Relaxed structures from a DFT study of Zn on Ru's site at the basal ⟨a⟩ edge dislocation in Ru (P63/mmc)

They can include metastable forms and reference structures, such as a clean host or a free molecule. Learned potentials proposed many of the starting structures, and made any amorphous part.

The defect in the dipole's cell (Ru743Zn), relaxed in PBEsol with the first 502 atoms held:
744
Lattice="41.8698 0 0 0.0729 25.5336 2.3305 0 0 9.3219" pbc="T T T"
Ru 9.901 5.577 0.554
Ru 4.471 1.298 0.74
Ru 15.733 1.311 0.733
Ru 7.262 1.406 0.698
Ru 10.095 1.443 0.69
Ru 12.938 1.419 0.696
Ru 4.173 5.471 0.749
Ru 16.022 5.474 0.738
Ru 7.103 5.578 0.681
Ru 13.245 5.621 0.669
Ru 35.215 0.752 0.82
Ru 37.989 0.869 0.803
Ru 40.768 1.008 0.784
Ru 1.676 1.15 0.764
Ru 18.534 1.159 0.763
Ru 29.698 4.915 0.788
Ru 32.416 4.92 0.789
Ru 26.981 4.971 0.786
Ru 35.134 4.976 0.785
Ru 24.264 5.072 0.781
Ru 37.849 5.077 0.781
Ru 21.541 5.201 0.775
Ru 40.57 5.202 0.775
Ru 1.43 5.335 0.768
Ru 18.815 5.339 0.767
Ru 8.628 3.496 1.405
Ru 11.547 3.532 1.365
Ru 0.19 3.17 1.537
Ru 20.036 3.173 1.536
Ru 2.963 3.311 1.514
Ru 17.249 3.324 1.504
Ru 5.788 3.47 1.456
Ru 14.428 3.473 1.461
Ru 31.063 7.032 1.546
Ru 25.691 7.139 1.548
Ru 28.376 7.061 1.546
Ru 33.751 7.065 1.547
Ru 36.436 7.144 1.549
Ru 36.339 11.405 1.531
Ru 38.963 11.541 1.546
Ru 38.817 15.85 1.534
Ru 28.304 2.821 1.577
Ru 31.051 2.791 1.58
Ru 33.801 2.825 1.576
Ru 25.554 2.906 1.566
Ru 36.548 2.911 1.566
Ru 22.799 3.031 1.552
Ru 39.3 3.033 1.553
Ru 23.013 7.254 1.551
Ru 39.115 7.257 1.551
Ru 20.35 7.39 1.56
Ru 41.782 7.389 1.557
Ru 2.553 7.53 1.575
Ru 17.712 7.539 1.58
Ru 5.15 7.698 1.622
Ru 15.136 7.723 1.636
Ru 41.578 11.687 1.561
Ru 2.316 11.837 1.58
Ru 17.971 11.848 1.583
Ru 4.92 11.984 1.602
Ru 15.368 11.998 1.605
Ru 7.533 12.089 1.621
Ru 10.146 12.115 1.636
Ru 12.755 12.094 1.623
Ru 41.43 16 1.55
Ru 2.19 16.139 1.56
Ru 4.835 16.262 1.568
Ru 7.493 16.35 1.574
Ru 15.468 16.273 1.569
Ru 10.153 16.38 1.577
Ru 12.812 16.356 1.575
Ru 7.663 7.888 1.708
Ru 12.62 7.874 1.74
Ru 10.159 7.818 1.769
Ru 11.422 5.6 2.842
Ru 8.68 5.588 2.918
Ru 8.665 1.425 3.028
Ru 11.523 1.447 3.008
Ru 14.332 1.374 3.049
Ru 5.598 5.536 3.048
Ru 36.601 0.806 3.144
Ru 39.378 0.937 3.123
Ru 0.287 1.079 3.105
Ru 19.927 1.083 3.104
Ru 3.072 1.224 3.084
Ru 17.135 1.235 3.081
Ru 5.876 1.366 3.051
Ru 28.34 4.937 3.118
Ru 31.057 4.91 3.119
Ru 33.775 4.941 3.117
Ru 25.622 5.018 3.114
Ru 36.492 5.023 3.114
Ru 22.904 5.135 3.109
Ru 39.209 5.138 3.109
Ru 0.062 5.268 3.103
Ru 20.179 5.269 3.102
Ru 2.804 5.402 3.094
Ru 17.424 5.408 3.087
Ru 14.637 5.551 3.055
Ru 33.728 9.185 3.083
Ru 36.386 9.271 3.089
Ru 39.031 9.393 3.096
Ru 20.483 9.535 3.108
Ru 41.662 9.532 3.106
Ru 2.405 9.682 3.123
Ru 17.877 9.694 3.126
Ru 38.906 13.695 3.076
Ru 41.514 13.845 3.095
Ru 2.259 13.991 3.11
Ru 4.883 14.128 3.126
Ru 15.413 14.139 3.127
Ru 7.516 14.218 3.138
Ru 12.781 14.225 3.141
Ru 10.149 14.255 3.145
Ru 38.666 18.003 3.083
Ru 41.309 18.143 3.099
Ru 2.106 18.274 3.105
Ru 4.784 18.389 3.108
Ru 15.529 18.399 3.109
Ru 7.47 18.469 3.11
Ru 10.157 18.503 3.111
Ru 12.845 18.476 3.11
Ru 38.25 22.219 3.148
Ru 41.029 22.362 3.119
Ru 1.918 22.499 3.104
Ru 4.67 22.621 3.091
Ru 15.664 22.633 3.09
Ru 7.418 22.709 3.08
Ru 10.166 22.745 3.076
Ru 12.916 22.717 3.08
Ru 33.83 0.711 3.159
Ru 4.992 9.849 3.151
Ru 15.295 9.866 3.158
Ru 7.577 9.971 3.202
Ru 10.145 9.992 3.228
Ru 12.716 9.982 3.209
Ru 10.095 3.496 3.707
Ru 12.965 3.523 3.729
Ru 4.374 3.387 3.818
Ru 15.847 3.402 3.819
Ru 7.219 3.535 3.766
Ru 6.004 24.78 3.836
Ru 14.339 24.794 3.835
Ru 8.776 24.852 3.818
Ru 11.563 24.857 3.816
Ru 29.679 2.797 3.911
Ru 32.426 2.8 3.909
Ru 26.929 2.857 3.902
Ru 35.174 2.863 3.902
Ru 24.178 2.965 3.89
Ru 37.924 2.969 3.89
Ru 21.42 3.101 3.875
Ru 40.679 3.101 3.876
Ru 1.574 3.241 3.858
Ru 18.645 3.248 3.851
Ru 29.719 7.038 3.877
Ru 32.407 7.041 3.877
Ru 35.094 7.098 3.878
Ru 24.351 7.192 3.88
Ru 37.776 7.198 3.88
Ru 21.679 7.32 3.885
Ru 40.451 7.322 3.884
Ru 1.236 7.458 3.894
Ru 19.028 7.463 3.896
Ru 3.858 7.61 3.922
Ru 16.419 7.627 3.931
Ru 37.652 11.47 3.869
Ru 40.271 11.614 3.884
Ru 1.012 11.762 3.901
Ru 3.618 11.914 3.922
Ru 16.671 11.926 3.925
Ru 6.225 12.043 3.942
Ru 14.065 12.057 3.946
Ru 40.121 15.926 3.873
Ru 0.873 16.07 3.886
Ru 3.511 16.205 3.895
Ru 6.163 16.311 3.901
Ru 14.141 16.321 3.902
Ru 8.823 16.374 3.906
Ru 11.482 16.376 3.906
Ru 39.795 20.197 3.889
Ru 0.649 20.329 3.881
Ru 3.369 20.455 3.876
Ru 16.955 20.466 3.876
Ru 6.086 20.557 3.871
Ru 8.803 20.618 3.868
Ru 11.521 20.618 3.868
Ru 14.239 20.567 3.871
Ru 36.747 24.236 3.919
Ru 39.541 24.381 3.892
Ru 0.451 24.524 3.873
Ru 3.228 24.663 3.855
Ru 17.116 24.674 3.852
Ru 6.408 7.809 3.983
Ru 13.884 7.835 4.021
Ru 8.841 12.116 3.961
Ru 11.449 12.112 3.962
Ru 8.9 7.882 4.086
Ru 11.399 7.853 4.086
Ru 10.269 5.571 5.209
Ru 13.051 5.58 5.301
Ru 40.768 1.008 5.445
Ru 1.677 1.151 5.426
Ru 18.533 1.158 5.423
Ru 4.471 1.296 5.399
Ru 15.732 1.314 5.398
Ru 7.263 1.408 5.362
Ru 10.099 1.441 5.35
Ru 12.938 1.415 5.354
Ru 29.699 4.918 5.45
Ru 32.417 4.917 5.449
Ru 26.981 4.971 5.446
Ru 35.133 4.976 5.447
Ru 24.264 5.072 5.442
Ru 37.85 5.078 5.442
Ru 21.542 5.2 5.436
Ru 40.57 5.203 5.437
Ru 1.424 5.335 5.429
Ru 18.805 5.34 5.428
Ru 4.2 5.466 5.408
Ru 16.055 5.485 5.403
Ru 6.974 5.611 5.356
Ru 35.058 9.222 5.416
Ru 37.711 9.328 5.423
Ru 40.349 9.462 5.431
Ru 1.101 9.605 5.444
Ru 19.177 9.613 5.447
Ru 37.604 13.618 5.395
Ru 40.21 13.77 5.416
Ru 0.951 13.918 5.433
Ru 3.57 14.062 5.449
Ru 39.986 18.074 5.423
Ru 0.77 18.21 5.434
Ru 3.444 18.335 5.437
Ru 6.126 18.435 5.439
Ru 14.188 18.442 5.44
Ru 8.813 18.493 5.441
Ru 11.502 18.498 5.441
Ru 0.54 22.431 5.442
Ru 3.295 22.563 5.428
Ru 17.041 22.574 5.428
Ru 6.044 22.671 5.416
Ru 8.793 22.734 5.408
Ru 11.54 22.739 5.406
Ru 14.29 22.681 5.415
Ru 35.215 0.753 5.481
Ru 37.99 0.869 5.463
Ru 3.703 9.761 5.466
Ru 16.585 9.782 5.469
Ru 6.28 9.925 5.505
Ru 14.003 9.938 5.516
Ru 16.725 14.076 5.45
Ru 6.198 14.183 5.463
Ru 8.833 14.246 5.474
Ru 14.098 14.19 5.466
Ru 11.465 14.251 5.474
Ru 39.644 22.291 5.46
Ru 8.864 9.995 5.552
Ru 11.425 9.997 5.553
Ru 8.654 3.524 6.037
Ru 5.778 3.46 6.131
Ru 11.563 3.492 6.06
Ru 14.411 3.491 6.104
Ru 10.173 24.868 6.145
Ru 28.303 2.821 6.237
Ru 31.052 2.791 6.241
Ru 33.8 2.825 6.238
Ru 25.555 2.905 6.227
Ru 36.549 2.911 6.227
Ru 22.8 3.03 6.213
Ru 39.301 3.033 6.214
Ru 0.189 3.17 6.199
Ru 20.034 3.174 6.195
Ru 2.968 3.313 6.171
Ru 17.253 3.323 6.17
Ru 31.063 7.032 6.207
Ru 25.691 7.139 6.209
Ru 28.375 7.061 6.207
Ru 33.75 7.065 6.208
Ru 36.436 7.144 6.209
Ru 23.013 7.254 6.212
Ru 39.115 7.258 6.212
Ru 20.35 7.39 6.219
Ru 41.782 7.389 6.219
Ru 2.556 7.528 6.234
Ru 17.717 7.541 6.242
Ru 36.338 11.404 6.192
Ru 38.963 11.541 6.207
Ru 41.578 11.687 6.222
Ru 2.316 11.837 6.241
Ru 17.971 11.849 6.244
Ru 38.818 15.85 6.194
Ru 41.43 15.999 6.211
Ru 2.19 16.139 6.221
Ru 4.835 16.262 6.229
Ru 7.493 16.349 6.235
Ru 15.468 16.273 6.23
Ru 10.152 16.38 6.238
Ru 12.812 16.356 6.235
Ru 38.414 20.13 6.224
Ru 41.158 20.264 6.215
Ru 2.01 20.394 6.209
Ru 4.727 20.509 6.204
Ru 15.597 20.52 6.204
Ru 7.445 20.594 6.2
Ru 10.162 20.626 6.198
Ru 12.879 20.6 6.2
Ru 38.146 24.308 6.234
Ru 40.931 24.453 6.213
Ru 1.84 24.595 6.194
Ru 18.507 24.604 6.193
Ru 4.617 24.726 6.174
Ru 15.727 24.736 6.174
Ru 7.388 24.823 6.159
Ru 12.949 24.831 6.153
Ru 5.148 7.696 6.282
Ru 15.139 7.734 6.302
Ru 4.92 11.984 6.263
Ru 15.369 11.998 6.266
Ru 7.533 12.088 6.28
Ru 10.145 12.115 6.297
Ru 12.755 12.094 6.286
Ru 10.139 7.82 6.431
Ru 7.669 7.877 6.381
Ru 12.633 7.89 6.387
Ru 8.727 5.606 7.514
Ru 11.46 5.591 7.553
Ru 3.073 1.223 7.745
Ru 17.135 1.237 7.741
Ru 5.872 1.363 7.715
Ru 8.673 1.441 7.674
Ru 11.529 1.432 7.689
Ru 14.325 1.382 7.705
Ru 5.578 5.539 7.727
Ru 14.614 5.551 7.693
Ru 33.728 9.184 7.744
Ru 38.906 13.695 7.737
Ru 38.669 18.001 7.742
Ru 7.418 22.709 7.742
Ru 10.167 22.744 7.737
Ru 12.915 22.716 7.74
Ru 33.826 0.711 7.824
Ru 36.601 0.808 7.803
Ru 39.378 0.937 7.785
Ru 0.286 1.079 7.766
Ru 19.926 1.083 7.765
Ru 28.34 4.937 7.779
Ru 31.057 4.91 7.78
Ru 33.775 4.941 7.779
Ru 25.622 5.018 7.775
Ru 36.492 5.023 7.775
Ru 22.904 5.135 7.77
Ru 39.209 5.138 7.77
Ru 0.06 5.268 7.764
Ru 20.178 5.269 7.763
Ru 2.807 5.401 7.752
Ru 17.427 5.41 7.752
Ru 36.386 9.271 7.75
Ru 39.031 9.393 7.757
Ru 20.483 9.535 7.768
Ru 41.662 9.532 7.768
Ru 2.405 9.682 7.783
Ru 17.878 9.694 7.788
Ru 4.992 9.846 7.812
Ru 15.296 9.871 7.82
Ru 41.515 13.844 7.756
Ru 2.259 13.991 7.771
Ru 4.883 14.127 7.786
Ru 15.413 14.14 7.789
Ru 7.516 14.219 7.8
Ru 12.781 14.225 7.801
Ru 10.149 14.255 7.806
Ru 41.309 18.143 7.761
Ru 2.105 18.275 7.767
Ru 4.785 18.389 7.769
Ru 15.53 18.399 7.77
Ru 7.469 18.47 7.771
Ru 10.158 18.503 7.772
Ru 12.845 18.476 7.771
Ru 38.255 22.221 7.804
Ru 41.028 22.362 7.781
Ru 1.919 22.499 7.765
Ru 4.671 22.622 7.751
Ru 15.664 22.633 7.752
Ru 7.572 9.978 7.861
Ru 10.147 9.992 7.889
Ru 12.711 9.979 7.872
Ru 7.233 3.523 8.403
Ru 10.09 3.501 8.373
Ru 12.978 3.547 8.415
Ru 21.419 3.101 8.536
Ru 40.678 3.101 8.538
Ru 1.576 3.241 8.517
Ru 18.647 3.249 8.515
Ru 4.365 3.387 8.488
Ru 15.836 3.402 8.469
Ru 29.719 7.039 8.538
Ru 32.407 7.04 8.538
Ru 35.094 7.1 8.539
Ru 24.351 7.193 8.541
Ru 37.776 7.197 8.541
Ru 21.679 7.32 8.545
Ru 40.451 7.322 8.545
Ru 37.652 11.469 8.53
Ru 40.271 11.614 8.545
Ru 40.12 15.926 8.534
Ru 0.873 16.071 8.547
Ru 39.789 20.197 8.549
Ru 0.649 20.33 8.542
Ru 3.37 20.455 8.537
Ru 16.956 20.466 8.537
Ru 6.086 20.557 8.532
Ru 8.803 20.615 8.529
Ru 11.521 20.622 8.529
Ru 14.238 20.566 8.532
Ru 0.45 24.524 8.534
Ru 3.229 24.663 8.515
Ru 17.116 24.675 8.513
Ru 6.003 24.781 8.498
Ru 8.778 24.85 8.479
Ru 14.338 24.793 8.495
Ru 11.565 24.858 8.479
Ru 29.678 2.797 8.571
Ru 32.425 2.8 8.572
Ru 26.929 2.857 8.563
Ru 35.175 2.863 8.563
Ru 24.178 2.964 8.551
Ru 37.923 2.969 8.551
Ru 1.237 7.458 8.554
Ru 19.03 7.463 8.559
Ru 3.858 7.607 8.583
Ru 16.42 7.631 8.595
Ru 1.012 11.762 8.562
Ru 3.618 11.912 8.583
Ru 16.671 11.928 8.587
Ru 6.224 12.047 8.604
Ru 8.841 12.112 8.62
Ru 11.449 12.118 8.625
Ru 14.064 12.053 8.607
Ru 3.511 16.204 8.556
Ru 6.163 16.312 8.562
Ru 14.141 16.32 8.564
Ru 8.823 16.373 8.567
Ru 11.483 16.377 8.567
Ru 36.747 24.234 8.578
Ru 39.541 24.382 8.554
Ru 6.411 7.811 8.66
Ru 13.888 7.837 8.66
Ru 8.905 7.877 8.739
Ru 11.405 7.865 8.753
Ru 35.058 9.221 10.077
Ru 37.71 9.328 10.084
Ru 40.349 9.461 10.092
Ru 1.102 9.605 10.105
Ru 19.177 9.613 10.107
Ru 3.701 9.763 10.126
Ru 16.581 9.779 10.133
Ru 37.604 13.62 10.057
Ru 40.21 13.77 10.077
Ru 0.951 13.918 10.094
Ru 3.57 14.063 10.11
Ru 16.725 14.075 10.112
Ru 6.198 14.181 10.124
Ru 8.833 14.248 10.134
Ru 11.465 14.249 10.136
Ru 14.098 14.192 10.126
Ru 39.985 18.074 10.086
Ru 0.77 18.21 10.094
Ru 3.444 18.335 10.098
Ru 6.126 18.434 10.101
Ru 14.188 18.444 10.101
Ru 8.813 18.495 10.102
Ru 11.502 18.497 10.102
Ru 39.642 22.291 10.123
Ru 0.54 22.431 10.102
Ru 3.295 22.563 10.089
Ru 17.041 22.575 10.089
Ru 6.044 22.671 10.077
Ru 8.793 22.735 10.068
Ru 11.541 22.739 10.069
Ru 14.289 22.68 10.076
Ru 6.283 9.923 10.167
Ru 14.004 9.938 10.177
Ru 8.863 10.001 10.21
Ru 11.424 9.991 10.218
Ru 4.617 24.724 10.837
Ru 15.725 24.739 10.833
Ru 7.392 24.823 10.816
Ru 12.953 24.833 10.817
Ru 10.167 24.869 10.807
Ru 38.411 20.131 10.888
Ru 41.159 20.264 10.876
Ru 2.01 20.394 10.87
Ru 4.728 20.509 10.865
Ru 15.597 20.52 10.865
Ru 7.445 20.593 10.861
Ru 10.162 20.626 10.859
Ru 12.88 20.6 10.861
Ru 38.145 24.309 10.896
Ru 40.932 24.453 10.874
Ru 1.84 24.595 10.855
Ru 18.506 24.604 10.854
Ru 26.884 0.744 0.825
Ru 29.656 0.673 0.836
Ru 32.442 0.681 0.835
Ru 24.103 0.864 0.804
Ru 21.321 1.008 0.785
Ru 28.492 15.527 1.447
Ru 31.054 15.549 1.424
Ru 28.438 11.302 1.516
Ru 31.071 11.279 1.511
Ru 33.704 11.313 1.518
Ru 25.805 11.394 1.529
Ru 23.183 11.53 1.546
Ru 25.926 15.631 1.509
Ru 33.638 15.56 1.46
Ru 36.218 15.693 1.504
Ru 23.342 15.838 1.534
Ru 20.574 11.69 1.564
Ru 20.738 16.005 1.551
Ru 18.112 16.15 1.562
Ru 28.554 17.664 2.937
Ru 31.058 17.69 2.877
Ru 28.462 13.436 3.032
Ru 31.07 13.415 3.018
Ru 33.684 13.45 3.037
Ru 33.539 17.658 2.968
Ru 36.063 17.838 3.033
Ru 25.492 0.8 3.143
Ru 22.713 0.934 3.126
Ru 28.408 9.178 3.082
Ru 31.069 9.153 3.08
Ru 25.753 9.258 3.088
Ru 23.108 9.386 3.096
Ru 25.846 13.518 3.058
Ru 36.299 13.549 3.054
Ru 23.246 13.688 3.074
Ru 20.644 13.847 3.095
Ru 18.034 14.001 3.113
Ru 26.043 17.782 3.064
Ru 23.494 17.994 3.079
Ru 20.869 18.147 3.105
Ru 18.209 18.285 3.107
Ru 23.968 22.211 3.148
Ru 21.189 22.363 3.126
Ru 18.42 22.508 3.105
Ru 28.274 0.703 3.163
Ru 31.048 0.667 3.169
Ru 29.678 22.025 3.244
Ru 32.578 21.963 3.25
Ru 26.817 22.056 3.225
Ru 35.444 22.083 3.189
Ru 29.755 11.282 3.844
Ru 32.386 11.29 3.844
Ru 29.786 15.544 3.759
Ru 32.345 15.541 3.768
Ru 27.209 15.588 3.799
Ru 34.935 15.608 3.815
Ru 27.032 7.095 3.877
Ru 27.121 11.351 3.852
Ru 35.022 11.352 3.855
Ru 24.492 11.455 3.871
Ru 21.878 11.611 3.885
Ru 19.272 11.769 3.904
Ru 24.626 15.749 3.854
Ru 37.515 15.773 3.851
Ru 22.04 15.923 3.878
Ru 19.425 16.078 3.889
Ru 16.791 16.215 3.897
Ru 25.165 20.054 3.912
Ru 37.026 20.064 3.905
Ru 22.419 20.198 3.897
Ru 19.678 20.338 3.884
Ru 25.488 24.225 3.923
Ru 22.689 24.378 3.897
Ru 19.901 24.529 3.873
Ru 34.242 19.931 3.976
Ru 28.198 19.967 4.041
Ru 28.295 24.107 3.965
Ru 31.132 24.094 3.954
Ru 33.946 24.115 3.95
Ru 30.978 19.938 4.095
Ru 32.304 17.645 5.24
Ru 29.791 17.679 5.229
Ru 27.324 17.694 5.29
Ru 34.802 17.727 5.329
Ru 21.321 1.007 5.446
Ru 27.079 9.214 5.415
Ru 29.738 9.161 5.411
Ru 32.398 9.162 5.412
Ru 24.429 9.322 5.423
Ru 21.793 9.459 5.432
Ru 29.767 13.426 5.353
Ru 32.376 13.422 5.357
Ru 27.152 13.479 5.374
Ru 34.994 13.493 5.377
Ru 24.546 13.607 5.396
Ru 21.946 13.767 5.417
Ru 19.34 13.925 5.435
Ru 24.811 17.907 5.381
Ru 37.361 17.923 5.398
Ru 22.194 18.074 5.429
Ru 19.543 18.218 5.435
Ru 16.869 18.346 5.439
Ru 19.801 22.438 5.444
Ru 26.88 0.745 5.482
Ru 29.663 0.677 5.5
Ru 32.438 0.681 5.497
Ru 24.105 0.863 5.467
Ru 25.376 22.134 5.501
Ru 36.854 22.148 5.493
Ru 22.579 22.287 5.473
Ru 28.261 22.015 5.599
Ru 31.139 22.041 5.581
Ru 34.012 22 5.551
Ru 31.067 15.539 6.092
Ru 28.498 15.551 6.111
Ru 33.638 15.563 6.118
Ru 28.439 11.309 6.174
Ru 31.07 11.281 6.173
Ru 33.705 11.317 6.179
Ru 25.806 11.393 6.191
Ru 23.184 11.534 6.208
Ru 20.574 11.69 6.225
Ru 25.92 15.659 6.163
Ru 36.227 15.686 6.169
Ru 23.342 15.841 6.2
Ru 20.736 16.003 6.213
Ru 18.111 16.15 6.223
Ru 23.808 20.127 6.24
Ru 21.041 20.269 6.22
Ru 18.317 20.404 6.21
Ru 24.088 24.3 6.242
Ru 21.294 24.454 6.215
Ru 26.563 19.976 6.271
Ru 35.66 19.989 6.262
Ru 29.71 24.086 6.307
Ru 32.552 24.107 6.284
Ru 26.888 24.164 6.268
Ru 35.349 24.17 6.262
Ru 32.541 19.954 6.374
Ru 29.858 19.938 6.455
Ru 28.599 17.693 7.526
Ru 31.052 17.705 7.563
Ru 33.548 17.653 7.604
Ru 28.409 9.177 7.744
Ru 31.067 9.157 7.741
Ru 25.752 9.261 7.75
Ru 28.463 13.431 7.693
Ru 31.069 13.427 7.686
Ru 33.686 13.444 7.697
Ru 25.851 13.538 7.713
Ru 36.298 13.553 7.718
Ru 23.25 13.688 7.739
Ru 26.078 17.8 7.678
Ru 36.065 17.837 7.708
Ru 28.269 0.699 7.822
Ru 31.053 0.668 7.831
Ru 25.494 0.799 7.807
Ru 22.713 0.934 7.786
Ru 23.109 9.387 7.758
Ru 20.645 13.848 7.757
Ru 18.034 14.002 7.773
Ru 23.511 17.996 7.757
Ru 20.873 18.147 7.762
Ru 18.209 18.284 7.769
Ru 26.794 22.064 7.849
Ru 35.443 22.068 7.846
Ru 23.985 22.204 7.827
Ru 21.185 22.364 7.784
Ru 18.421 22.508 7.767
Ru 29.685 21.996 7.949
Ru 32.592 22.038 7.905
Ru 32.352 15.534 8.432
Ru 29.775 15.557 8.423
Ru 27.032 7.091 8.539
Ru 27.122 11.344 8.512
Ru 29.754 11.296 8.501
Ru 32.386 11.29 8.505
Ru 35.022 11.355 8.516
Ru 24.495 11.469 8.529
Ru 21.879 11.611 8.547
Ru 27.217 15.578 8.472
Ru 34.928 15.621 8.479
Ru 24.642 15.758 8.515
Ru 37.517 15.771 8.514
Ru 22.046 15.923 8.535
Ru 19.681 20.337 8.546
Ru 19.901 24.529 8.535
Ru 19.272 11.769 8.565
Ru 19.428 16.078 8.551
Ru 16.792 16.216 8.558
Ru 28.016 19.942 8.646
Ru 25.222 20.047 8.595
Ru 34.124 19.971 8.618
Ru 37.049 20.062 8.57
Ru 22.41 20.199 8.555
Ru 28.288 24.125 8.611
Ru 31.128 24.071 8.641
Ru 33.958 24.137 8.607
Ru 25.489 24.22 8.589
Ru 22.69 24.375 8.556
Ru 31.316 19.948 8.745
Ru 29.817 17.704 9.878
Ru 32.259 17.659 9.895
Ru 29.768 13.413 10.017
Ru 32.375 13.425 10.021
Ru 27.153 13.483 10.034
Ru 34.994 13.489 10.037
Zn 27.314 17.746 9.953
Ru 34.79 17.748 9.995
Ru 27.079 9.227 10.074
Ru 29.738 9.158 10.071
Ru 32.397 9.163 10.072
Ru 24.428 9.318 10.082
Ru 21.792 9.459 10.093
Ru 24.543 13.601 10.058
Ru 21.946 13.767 10.077
Ru 19.34 13.926 10.096
Ru 24.808 17.898 10.058
Ru 37.354 17.925 10.056
Ru 22.211 18.075 10.082
Ru 19.542 18.218 10.098
Ru 16.87 18.346 10.1
Ru 22.573 22.289 10.126
Ru 19.804 22.437 10.107
Ru 28.229 22.024 10.212
Ru 34.024 22.042 10.208
Ru 25.398 22.122 10.183
Ru 36.857 22.147 10.152
Ru 31.146 21.975 10.284
Ru 35.615 20.013 10.91
Ru 23.785 20.126 10.894
Ru 21.048 20.265 10.88
Ru 18.318 20.404 10.871
Ru 29.708 24.093 10.947
Ru 26.892 24.161 10.936
Ru 35.354 24.179 10.925
Ru 24.088 24.297 10.898
Ru 21.294 24.455 10.876
Ru 32.844 19.893 11.027
Ru 26.71 19.999 10.987
Ru 32.545 24.085 10.96
Ru 29.456 19.924 11.061
